Relaxed structures: Pm-3m LaMg(110) on Pm-3m HfRu(110)

2 cells of LaMg(110) on 3 of HfRu(110), with [1-10] along [1-11]; the film is strained by −0.5% and −0.5% in the plane and +0.4% along its normal. The learned potential PET-MAD placed the film on the substrate, for up to three pairs of terminations. DFT then relaxed up to 6 Å on each side of the interface, with the rest of the substrate held and the rest of the film rigid, and the same atoms of each slab alone.

The interface (18 Hf, 10 La, 10 Mg and 18 Ru atoms), relaxed in r2SCAN+rVV10:
56
Lattice="3.2194 4.553 0 -6.4389 4.553 0 0 0 38.4" pbc="T T F"
Hf -3.214 2.275 6.655
Hf 0.005 2.275 6.655
Hf -3.214 6.828 6.655
Ru -4.824 4.545 6.878
Ru -1.604 4.545 6.878
Ru 1.615 4.545 6.878
Hf -6.435 4.551 8.947
Hf -3.216 4.551 8.947
Hf 0.004 4.551 8.947
Ru -1.609 2.274 8.995
Ru -4.829 6.827 8.995
Ru -1.609 6.827 8.995
Hf -3.219 2.276 11.281
Hf 0 2.276 11.281
Ru -4.829 4.553 11.281
Ru -1.61 4.553 11.281
Ru 1.61 4.553 11.281
Hf -3.219 6.829 11.281
Ru -1.608 2.277 13.549
Hf -3.218 4.553 13.546
Hf 0.001 4.553 13.547
Hf -0.003 0.002 13.551
Ru 1.609 2.277 13.551
Ru -1.61 6.831 13.55
Ru -4.831 4.556 15.818
Ru -1.606 4.558 15.826
Ru 1.61 4.552 15.84
Hf -0.006 6.827 15.841
Hf 0.011 2.288 15.859
Hf -3.223 6.827 15.853
Ru -1.592 2.29 18
Ru -1.572 6.846 18.028
Ru 1.584 2.247 18.07
Hf -3.234 4.582 18.114
Hf -3.23 9.065 18.108
Hf -0.013 4.578 18.195
La -1.794 2.427 20.615
Mg -1.857 5.97 20.624
Mg 1.56 3.416 20.671
La -5.025 4.708 21.001
La 0.303 5.235 23.412
Mg -2.889 4.081 23.535
Mg 0.246 1.916 23.56
La -2.909 7.537 23.578
La -1.428 2.838 26.336
Mg 1.792 3.976 26.336
La -4.647 5.114 26.336
Mg -1.428 6.253 26.336
La 0.184 5.119 29.128
La -3.035 7.396 29.128
Mg 0.188 1.704 29.159
Mg -3.032 3.981 29.159
Mg 1.792 3.98 31.84
Mg -1.427 6.257 31.84
La -1.429 2.839 31.855
La -4.648 5.115 31.855

The strained slab of Pm-3m LaMg(110) alone (10 La and 10 Mg atoms), relaxed in r2SCAN+rVV10:
20
Lattice="3.2194 4.553 0 -6.4389 4.553 0 0 0 25.6" pbc="T T F"
Mg 1.745 3.945 7.188
Mg -1.474 6.221 7.188
La -1.474 2.806 7.313
La -4.694 5.082 7.313
Mg 0.134 1.667 10.022
Mg -3.086 3.944 10.022
La 0.134 5.082 9.987
La -3.086 7.358 9.987
La -1.476 2.804 12.799
Mg 1.744 3.943 12.799
La -4.695 5.081 12.799
Mg -1.476 6.219 12.799
Mg 0.14 1.67 15.622
Mg -3.08 3.947 15.622
La 0.136 5.085 15.591
La -3.083 7.362 15.591
La -1.477 2.805 18.317
Mg 1.744 3.947 18.303
La -4.696 5.082 18.317
Mg -1.476 6.223 18.303
